Relaxed surfaces of Tm2TiO5 (Pnma)

Miller indices refer to the conventional cell with roughly a = 10.2 Å, b = 3.6 Å, c = 11.1 Å. A slab's termination, or an adsorbate's site, needn't be the most stable one. Unless it was free, the lattice is the bulk crystal's, which may come from another functional.

A (210) slab (60 O, 12 Ti and 24 Tm atoms), relaxed in r2SCAN:
96
Lattice="11.1156 0 0 0 12.4862 0 0 0 22.8256" pbc="T T F"
O 2.655 5.74 7.564
O 9.831 5.677 7.619
O 6.843 11.92 7.619
O 2.903 11.983 7.564
O 5.94 5.546 7.743
O 10.733 11.789 7.743
O 7.284 2.628 7.803
O 9.389 8.871 7.803
O 1.162 2.642 8.046
O 4.396 8.885 8.046
Ti 4.225 5.136 8.275
Ti 1.333 11.379 8.275
Tm 8.064 4.6 8.423
Tm 8.609 10.843 8.423
Tm 0.596 4.726 8.451
Tm 4.962 10.969 8.451
Ti 6.892 1.088 8.564
Tm 2.991 1.568 8.571
Ti 9.782 7.331 8.564
Tm 2.566 7.811 8.571
Tm 10.575 1.431 8.736
Tm 6.098 7.674 8.736
O 5.021 0.736 8.972
O 0.537 6.979 8.972
O 8.62 0.487 9.169
O 3.824 3.626 9.171
O 8.053 6.73 9.169
O 1.733 9.869 9.171
O 9.926 3.554 9.327
O 6.747 9.797 9.327
O 1.32 0.298 9.48
O 4.238 6.541 9.48
O 7.297 4.639 10.541
O 9.376 10.882 10.541
O 6.838 1.555 10.558
O 1.164 4.763 10.617
O 9.835 7.798 10.558
O 4.394 11.007 10.617
O 3.012 1.589 10.733
O 2.545 7.832 10.733
O 10.633 1.301 10.908
O 6.04 7.544 10.908
Tm 4.949 0.594 11.307
Ti 1.334 0.945 11.337
Tm 0.609 6.837 11.307
Ti 4.224 7.188 11.337
Tm 8.599 0.415 11.428
Tm 3.041 3.731 11.398
Tm 8.075 6.658 11.428
Tm 2.517 9.974 11.398
Ti 6.892 3.201 11.489
Tm 10.507 3.552 11.519
Ti 9.782 9.444 11.489
Tm 6.167 9.795 11.519
O 5.075 2.845 11.917
O 0.482 9.088 11.917
O 8.57 2.557 12.093
O 8.103 8.8 12.093
O 9.951 5.626 12.209
O 6.722 11.869 12.209
O 1.28 2.591 12.268
O 3.818 5.75 12.284
O 4.277 8.834 12.268
O 1.74 11.993 12.284
O 6.878 3.849 13.346
O 9.796 10.092 13.346
O 4.368 0.592 13.499
O 1.19 6.835 13.499
O 9.382 0.52 13.654
O 3.063 3.659 13.657
O 7.291 6.763 13.654
O 2.495 9.902 13.657
O 10.579 3.41 13.853
O 6.094 9.653 13.853
Tm 5.018 2.715 14.089
Tm 0.54 8.958 14.089
Tm 8.549 2.578 14.255
Ti 1.334 3.058 14.261
Tm 8.124 8.821 14.255
Ti 4.224 9.301 14.261
Tm 10.52 5.663 14.375
Tm 3.051 5.789 14.402
Tm 6.153 11.906 14.375
Tm 2.507 12.033 14.402
Ti 6.891 5.253 14.551
Ti 9.783 11.496 14.551
O 6.72 1.504 14.779
O 9.954 7.747 14.779
O 1.727 1.518 15.023
O 3.831 7.762 15.023
O 5.176 4.843 15.082
O 0.382 11.086 15.082
O 1.285 4.712 15.206
O 4.273 10.955 15.206
O 8.46 4.649 15.261
O 8.213 10.892 15.261

A (210) slab with OH added as an adsorbate (1 H, 61 O, 12 Ti and 24 Tm atoms, net moment 1 μB), relaxed in r2SCAN with the first 54 atoms held:
98
Lattice="11.1156 0 0 0 12.4862 0 0 0 22.8256" pbc="T T F"
O 2.655 5.74 6.314
O 2.903 11.983 6.314
O 9.831 5.677 6.369
O 6.843 11.92 6.369
O 5.94 5.546 6.493
O 10.733 11.789 6.493
O 7.284 2.628 6.553
O 9.389 8.871 6.553
O 1.162 2.642 6.796
O 4.396 8.885 6.796
Ti 4.225 5.136 7.025
Ti 1.333 11.379 7.025
Tm 8.064 4.6 7.173
Tm 0.596 4.726 7.201
Tm 8.609 10.843 7.173
Tm 4.962 10.969 7.201
Ti 6.892 1.088 7.314
Tm 2.991 1.568 7.321
Ti 9.782 7.331 7.314
Tm 2.566 7.811 7.321
Tm 10.575 1.431 7.486
Tm 6.098 7.674 7.486
O 5.021 0.736 7.722
O 0.537 6.979 7.722
O 8.62 0.487 7.919
O 3.824 3.626 7.921
O 8.053 6.73 7.919
O 1.733 9.869 7.921
O 9.926 3.554 8.077
O 6.747 9.797 8.077
O 1.32 0.298 8.23
O 4.238 6.541 8.23
O 6.838 1.555 9.308
O 7.297 4.639 9.291
O 9.835 7.798 9.308
O 9.376 10.882 9.291
O 1.164 4.763 9.367
O 4.394 11.007 9.367
O 3.012 1.589 9.483
O 2.545 7.832 9.483
O 10.633 1.301 9.658
O 6.04 7.544 9.658
Tm 4.949 0.594 10.057
Ti 1.334 0.945 10.087
Tm 3.041 3.731 10.148
Tm 0.609 6.837 10.057
Ti 4.224 7.188 10.087
Tm 2.517 9.974 10.148
Tm 8.599 0.415 10.178
Ti 6.892 3.201 10.239
Tm 8.075 6.658 10.178
Ti 9.782 9.444 10.239
Tm 10.507 3.552 10.269
Tm 6.167 9.795 10.269
O 5.063 2.845 10.665
O 0.501 9.023 10.707
O 8.097 8.8 10.823
O 8.569 2.573 10.87
O 6.69 11.865 10.948
O 1.292 2.602 11.028
O 9.957 5.64 10.958
O 3.867 5.748 11.049
O 4.267 8.829 11.021
O 1.741 11.992 11.024
O 6.86 3.855 12.095
O 9.797 10.133 12.097
O 9.384 0.442 12.185
O 4.339 0.603 12.242
O 1.264 6.699 12.287
O 3.069 3.688 12.437
O 7.402 6.72 12.428
O 2.492 9.909 12.419
O 10.606 3.437 12.615
O 6.09 9.647 12.59
Tm 5.037 2.702 12.828
Ti 1.337 3.08 12.947
Tm 0.458 9.132 12.884
Tm 8.17 8.907 12.984
Ti 4.236 9.32 13.012
Tm 8.652 2.399 13.132
Tm 10.332 5.68 13.127
Tm 6.164 11.9 13.112
Tm 2.512 12.045 13.141
Tm 3.239 5.809 13.177
Ti 6.937 5.212 13.302
O 6.702 1.488 13.49
O 9.979 7.785 13.541
Ti 9.748 11.754 13.481
O 1.731 1.578 13.738
O 1.259 4.958 13.85
O 3.91 7.777 13.797
O 0.382 11.147 13.814
O 5.202 4.846 13.865
O 8.501 4.611 14.037
O 8.164 10.937 13.959
O 4.275 10.968 13.955
O 9.606 0.939 14.6
H 9.833 0.954 15.531

A (210) slab with OH added as an adsorbate (1 H, 61 O, 12 Ti and 24 Tm atoms, net moment 1 μB), relaxed in r2SCAN with the first 54 atoms held:
98
Lattice="11.1156 0 0 0 12.4862 0 0 0 22.8256" pbc="T T F"
O 2.655 5.74 6.314
O 2.903 11.983 6.314
O 9.831 5.677 6.369
O 6.843 11.92 6.369
O 5.94 5.546 6.493
O 10.733 11.789 6.493
O 7.284 2.628 6.553
O 9.389 8.871 6.553
O 1.162 2.642 6.796
O 4.396 8.885 6.796
Ti 4.225 5.136 7.025
Ti 1.333 11.379 7.025
Tm 8.064 4.6 7.173
Tm 0.596 4.726 7.201
Tm 8.609 10.843 7.173
Tm 4.962 10.969 7.201
Ti 6.892 1.088 7.314
Tm 2.991 1.568 7.321
Ti 9.782 7.331 7.314
Tm 2.566 7.811 7.321
Tm 10.575 1.431 7.486
Tm 6.098 7.674 7.486
O 5.021 0.736 7.722
O 0.537 6.979 7.722
O 8.62 0.487 7.919
O 3.824 3.626 7.921
O 8.053 6.73 7.919
O 1.733 9.869 7.921
O 9.926 3.554 8.077
O 6.747 9.797 8.077
O 1.32 0.298 8.23
O 4.238 6.541 8.23
O 6.838 1.555 9.308
O 7.297 4.639 9.291
O 9.835 7.798 9.308
O 9.376 10.882 9.291
O 1.164 4.763 9.367
O 4.394 11.007 9.367
O 3.012 1.589 9.483
O 2.545 7.832 9.483
O 10.633 1.301 9.658
O 6.04 7.544 9.658
Tm 4.949 0.594 10.057
Ti 1.334 0.945 10.087
Tm 3.041 3.731 10.148
Tm 0.609 6.837 10.057
Ti 4.224 7.188 10.087
Tm 2.517 9.974 10.148
Tm 8.599 0.415 10.178
Ti 6.892 3.201 10.239
Tm 8.075 6.658 10.178
Ti 9.782 9.444 10.239
Tm 10.507 3.552 10.269
Tm 6.167 9.795 10.269
O 5.072 2.837 10.696
O 0.488 9.09 10.671
O 8.575 2.56 10.844
O 8.108 8.797 10.843
O 1.269 2.597 11.028
O 9.951 5.635 10.964
O 3.815 5.752 11.04
O 4.271 8.829 11.019
O 6.754 11.852 10.951
O 1.739 12.017 11.058
O 6.882 3.847 12.099
O 9.802 10.102 12.092
O 4.389 0.5 12.172
O 1.184 6.837 12.257
O 9.403 0.539 12.42
O 3.016 3.663 12.409
O 7.307 6.755 12.412
O 2.517 9.938 12.427
O 10.582 3.447 12.597
O 6.103 9.637 12.587
Tm 0.552 8.99 12.844
Tm 4.959 2.642 12.927
Tm 8.529 2.58 13.003
Ti 1.29 3.129 13.002
Tm 8.128 8.826 13.002
Ti 4.235 9.296 13.013
Tm 10.488 5.71 13.12
Tm 3.069 5.802 13.148
Tm 6.183 11.882 13.119
Tm 2.624 12.072 13.198
Ti 6.876 5.24 13.296
Ti 9.79 11.502 13.305
O 6.729 1.487 13.508
O 9.963 7.773 13.543
O 1.496 1.482 13.813
O 5.152 4.84 13.829
O 3.835 7.755 13.776
O 0.368 11.079 13.861
O 8.449 4.645 14.02
O 1.266 4.721 13.968
O 4.329 10.919 13.984
O 8.209 10.894 14.004
O 3.588 1.502 14.48
H 3.226 1.789 15.325
